Relaxed surfaces of Sc2S3 (C2/m)

Miller indices refer to the conventional cell with roughly a = 19.2 Å, b = 3.7 Å, c = 12.8 Å, beta = 107.2°. A slab's termination, or an adsorbate's site, needn't be the most stable one. Unless it was free, the lattice is the bulk crystal's, which may come from another functional.

A (20-1) slab (24 S and 16 Sc atoms), relaxed in r2SCAN with the first 18 atoms held:
40
Lattice="3.6884 0 0 1.8442 13.5175 0 0 0 31.3705" pbc="T T F"
S 3.688 8.457 11.943
Sc 1.844 6.715 12.152
S 3.688 4.762 12.518
Sc 1.844 2.81 12.885
S 3.688 1.067 13.094
Sc 3.688 12.782 13.546
S 1.844 11.086 13.932
S 1.844 6.886 14.733
Sc 3.688 5.097 15.203
S 1.844 3.402 15.273
S 3.688 13.056 16.097
Sc 1.844 11.328 16.547
S 3.688 9.525 16.842
Sc 1.844 7.721 17.137
S 3.688 5.994 17.587
S 3.688 2.13 18.411
Sc 1.844 0.435 18.481
S 1.844 12.163 18.952
S 3.688 3.401 7.425
S 1.844 13.454 7.917
Sc 1.844 1.844 8.024
Sc 3.688 11.744 8.691
S 1.844 10.087 8.881
S 1.844 6.099 9.748
Sc 3.688 4.405 9.751
S 1.844 2.606 10.335
S 3.688 11.999 11.129
Sc 1.844 10.237 11.415
S 1.844 7.999 19.697
Sc 3.688 6.29 20.18
S 1.844 4.506 20.578
Sc 3.688 2.766 20.828
S 1.844 0.761 21.125
Sc 1.844 12.335 21.56
S 3.688 10.622 21.866
Sc 1.844 8.75 22.01
S 3.688 7.22 22.578
S 3.688 2.901 23.355
Sc 1.844 1.216 23.604
S 1.844 13.019 23.944

A (10-1) slab (24 S and 16 Sc atoms), relaxed in r2SCAN with the first 14 atoms held:
40
Lattice="3.6884 0 0 0 19.529 0 0 0 26.737" pbc="T T F"
S 0 3.496 11.271
S 1.844 13.333 11.496
Sc 0 15.149 11.889
S 0 7.325 12.243
S 1.844 16.841 12.293
Sc 1.844 8.876 12.931
S 0 10.688 13.302
S 1.844 1.432 13.435
Sc 0 3.244 13.806
S 0 14.808 14.444
S 1.844 4.795 14.494
Sc 1.844 16.5 14.848
S 0 18.317 15.241
S 1.844 8.624 15.466
S 0 8.857 7.464
Sc 1.844 10.479 8.012
S 1.844 2.761 8.406
S 0 12.153 8.487
Sc 0 4.296 8.984
S 1.844 6.172 9.15
S 0 16.111 9.483
Sc 0 7.818 9.774
Sc 1.844 17.678 10.003
S 0 0.008 10.221
S 1.844 9.757 10.424
Sc 1.844 1.75 10.803
Sc 0 11.681 10.917
Sc 1.844 0.439 15.82
Sc 0 10.37 15.934
S 0 2.363 16.313
S 1.844 12.112 16.516
Sc 0 13.971 16.734
Sc 1.844 4.302 16.963
S 1.844 15.538 17.254
S 0 5.948 17.587
Sc 1.844 7.824 17.753
S 0 9.359 18.331
S 1.844 19.496 18.25
Sc 0 1.641 18.725
S 1.844 3.263 19.273

A (40-1) slab (72 S and 48 Sc atoms), relaxed in r2SCAN:
120
Lattice="7.3767 0 0 1.8442 24.6114 0 0 0 29.1483" pbc="T T F"
S 7.374 5.497 7.561
S 3.689 14.868 7.93
S 7.377 14.861 7.934
S 3.691 23.987 8.437
S 7.375 23.987 8.437
S 1.882 8.773 8.738
S 5.493 8.765 8.728
Sc 1.676 4.254 8.839
Sc 5.7 4.256 8.847
S 3.688 2.656 9.085
Sc 1.852 13.62 9.068
Sc 5.526 13.62 9.068
S 1.844 18.16 9.099
S 5.533 18.159 9.097
S 7.377 2.516 9.374
Sc 1.845 22.737 9.523
Sc 5.532 22.727 9.513
Sc 7.378 7.322 9.576
S 7.377 11.909 9.717
Sc 3.688 16.576 9.748
Sc 7.377 16.571 9.746
S 3.689 11.923 9.752
Sc 3.687 7.497 9.887
S 3.689 21.059 10.271
S 7.377 21.059 10.271
Sc 1.871 1.037 10.358
Sc 5.506 1.037 10.357
S 1.898 5.793 10.56
S 5.48 5.797 10.566
Sc 5.559 10.343 10.655
Sc 1.819 10.351 10.673
S 1.844 15.166 10.964
S 5.533 15.167 10.964
Sc 1.844 19.51 11.138
Sc 5.533 19.509 11.135
S 1.844 24.279 11.417
S 5.533 24.266 11.425
S 7.377 8.883 11.713
S 3.689 8.961 11.806
S 3.688 17.902 12.212
S 7.378 17.902 12.212
S 1.853 2.314 12.629
S 5.524 2.314 12.629
S 5.533 11.544 13.062
S 1.842 11.562 13.087
Sc 1.847 16.215 13.307
Sc 5.531 16.216 13.309
S 1.845 20.705 13.477
S 5.532 20.703 13.47
Sc 3.688 0.916 13.746
Sc 7.377 0.915 13.731
S 3.688 5.53 13.859
S 7.376 5.531 13.854
Sc 7.383 10.082 13.968
Sc 3.679 10.132 14.054
S 3.689 14.688 14.108
S 7.377 14.69 14.109
Sc 1.843 4.011 14.572
Sc 5.533 4.01 14.571
Sc 3.688 19.201 14.578
Sc 7.377 19.201 14.576
S 3.686 23.912 14.574
S 7.379 23.912 14.574
S 1.844 8.522 15.039
S 5.532 8.524 15.04
Sc 5.542 13.08 15.094
Sc 1.838 13.129 15.181
S 1.844 17.681 15.294
S 5.533 17.682 15.289
Sc 1.844 22.296 15.417
Sc 5.533 22.295 15.403
S 3.688 2.509 15.678
S 7.376 2.507 15.671
Sc 3.69 6.996 15.839
Sc 7.374 6.996 15.841
S 7.379 11.65 16.062
S 3.688 11.668 16.086
S 3.697 20.898 16.52
S 7.368 20.897 16.519
S 1.843 5.31 16.936
S 5.533 5.31 16.937
S 5.532 14.251 17.342
S 1.844 14.329 17.435
S 1.844 23.544 17.731
S 5.532 23.557 17.723
Sc 3.687 3.703 18.013
Sc 7.377 3.701 18.01
S 3.688 8.045 18.185
S 7.377 8.046 18.185
Sc 3.662 12.869 18.493
Sc 7.402 12.861 18.476
S 3.741 17.415 18.583
S 7.323 17.419 18.588
Sc 3.715 22.175 18.792
Sc 7.35 22.174 18.791
S 1.844 2.153 18.877
S 5.532 2.153 18.877
Sc 5.534 15.715 19.261
Sc 1.843 6.641 19.402
Sc 5.532 6.636 19.4
S 1.844 11.302 19.431
S 5.532 11.288 19.397
Sc 3.688 0.484 19.635
Sc 7.376 0.475 19.625
Sc 1.843 15.89 19.572
S 1.844 20.696 19.774
S 7.377 5.051 20.049
S 3.688 5.053 20.051
Sc 3.695 9.592 20.08
Sc 7.369 9.592 20.081
S 5.533 20.556 20.064
Sc 3.521 18.956 20.301
Sc 7.545 18.958 20.31
S 3.728 14.447 20.42
S 7.338 14.438 20.411
S 3.69 23.836 20.711
S 7.374 23.836 20.711
S 5.532 8.344 21.219
S 1.844 8.351 21.214
S 1.847 17.715 21.587

A (30-2) slab (48 S and 32 Sc atoms), relaxed in r2SCAN with the first 40 atoms held:
80
Lattice="3.6884 0 0 0 45.3766 0 0 0 28.0265" pbc="T T F"
S 1.844 1.991 12.594
S 1.844 13.384 12.586
Sc 0 30.574 12.602
S 1.844 5.514 12.728
S 1.844 9.789 12.742
Sc 0 11.528 12.687
Sc 0 15.134 12.713
S 1.844 17.121 12.725
Sc 0 19.108 12.737
S 1.844 24.452 12.708
S 1.844 28.728 12.723
Sc 0 37.983 12.671
S 1.844 39.809 12.725
S 1.844 43.417 12.667
Sc 0 3.668 12.848
Sc 0 22.714 12.764
S 1.844 36.201 12.784
Sc 0 41.636 12.779
S 1.844 20.858 12.864
S 1.844 32.251 12.856
Sc 1.844 5.876 15.247
S 0 11.31 15.243
S 0 15.26 15.17
S 0 26.654 15.162
Sc 1.844 43.843 15.178
S 0 7.702 15.301
S 0 18.784 15.304
S 0 23.059 15.318
Sc 1.844 24.798 15.263
Sc 1.844 28.404 15.289
S 0 30.391 15.301
Sc 1.844 32.377 15.313
Sc 1.844 35.984 15.34
S 0 37.722 15.284
S 0 41.997 15.299
S 0 0.144 15.432
S 0 4.094 15.36
Sc 1.844 9.529 15.355
Sc 1.844 16.938 15.424
S 0 34.128 15.44
S 1.844 13.233 7.267
S 1.844 16.727 7.458
S 1.844 2.173 7.587
S 1.844 9.754 7.587
Sc 0 3.886 7.681
S 1.844 5.623 7.673
Sc 0 11.427 7.706
Sc 0 15.097 7.761
S 0 26.573 9.85
S 0 0.028 9.926
Sc 1.844 17.279 9.941
Sc 1.844 1.791 10.084
Sc 1.844 5.854 10.132
Sc 1.844 9.452 10.101
S 0 30.08 10.092
S 0 41.904 10.149
S 0 3.849 10.198
S 0 7.589 10.241
S 0 11.216 10.153
S 0 15.382 10.171
S 0 18.926 10.236
S 0 23.064 10.173
Sc 1.844 43.54 10.247
Sc 1.844 24.709 10.27
Sc 1.844 28.422 10.302
Sc 0 38.031 17.69
Sc 0 3.977 17.777
S 1.844 28.553 17.761
Sc 0 30.326 17.808
S 1.844 43.669 17.835
Sc 0 0.351 17.94
S 1.844 5.608 17.885
S 1.844 32.011 17.867
S 1.844 36.434 17.934
S 1.844 39.93 17.881
Sc 0 41.659 17.912
S 1.844 2.107 18.1
S 0 41.9 20.378
Sc 1.844 43.643 20.351
S 0 45.349 20.445
